Relaxed structures: Al0.25Ga0.75As/In0.125Ga0.875As on GaAs(001)

Each layer is strained to the substrate's lattice, and an alloy is one quasirandom cell.

A superlattice of the two layers (Al7As48Ga37In4), relaxed in r2SCAN:
96
Lattice="7.9917 0 0 0 7.9917 0 0 0 34.2409" pbc="T T T"
Ga 0.019 4.014 0.712
Al 0.02 7.969 0.705
Ga 3.981 7.969 0.718
Ga 3.979 4.014 0.761
As 6.005 3.997 2.126
As 1.993 7.967 2.147
As 6 7.988 2.108
As 1.986 4.016 2.168
Al 1.996 1.991 3.536
Ga 5.996 1.994 3.536
Ga 5.996 5.996 3.539
Al 1.996 5.997 3.576
As 3.995 1.997 4.947
As 0 1.995 4.95
As 4.005 5.993 4.961
As 7.983 5.996 4.964
Ga 4.002 0.001 6.367
Ga 7.985 0.001 6.368
Ga 4.002 3.994 6.367
Ga 7.985 3.994 6.367
As 1.995 0.003 7.772
As 5.996 0.002 7.779
As 1.998 3.994 7.776
As 5.993 3.994 7.783
Al 1.991 1.996 9.185
Ga 5.995 1.996 9.188
Ga 1.993 5.996 9.183
Ga 5.996 5.996 9.186
As 3.995 1.987 10.582
As 7.989 1.994 10.601
As 3.996 6.005 10.588
As 7.989 6 10.607
Ga 4 0.004 12.016
Al 7.986 0.006 12.024
Ga 4 3.993 11.969
Ga 7.986 3.994 12.01
As 1.998 0.014 13.428
As 5.99 0.003 13.445
As 2.022 3.987 13.387
As 5.968 3.996 13.404
Al 2.018 2.019 14.832
Ga 5.966 2.019 14.846
Al 2.016 5.978 14.786
Ga 5.964 5.977 14.838
As 0.003 2.096 16.201
As 0.02 5.905 16.158
As 3.986 2 16.299
As 3.963 5.992 16.257
Ga 0.02 4.021 17.687
Ga 3.979 4.016 17.702
In 0.024 7.978 17.69
Ga 3.974 7.972 17.703
As 6 4.091 19.066
As 5.904 7.895 19.15
As 2.087 0.003 19.245
As 1.997 4 19.16
Ga 2.015 2.018 20.623
In 5.985 2.019 20.605
Ga 2.011 5.979 20.619
Ga 5.979 5.974 20.61
As 3.998 5.977 22.05
As 7.99 5.992 22.029
As 0.089 1.998 22.109
As 3.912 2.007 22.13
Ga 0.015 4.011 23.484
Ga 3.984 4.009 23.485
Ga 0.014 7.975 23.484
Ga 3.983 7.973 23.486
As 5.994 -0.001 24.894
As 2.012 4.009 24.896
As 5.982 3.996 24.875
As 1.999 7.979 24.915
Ga 2.014 2.012 26.306
Ga 5.979 2.011 26.306
Ga 2.012 5.982 26.305
Ga 5.976 5.98 26.303
As 0.002 2.084 27.682
As 0.01 5.912 27.66
As 3.981 5.995 27.739
As 3.995 1.994 27.762
Ga 0.022 4.014 29.163
Ga 3.983 4.009 29.167
In 0.022 7.981 29.19
Ga 3.977 7.975 29.18
As 5.998 4.082 30.54
As 2.004 3.995 30.627
As 5.897 7.897 30.643
As 2.096 0.005 30.73
Ga 2.023 2.025 32.102
In 5.981 2.023 32.096
Ga 2.018 5.97 32.091
Ga 5.975 5.962 32.087
As 0 5.989 33.493
As 3.996 5.965 33.535
As 0.097 1.998 33.586
As 3.91 2.019 33.626
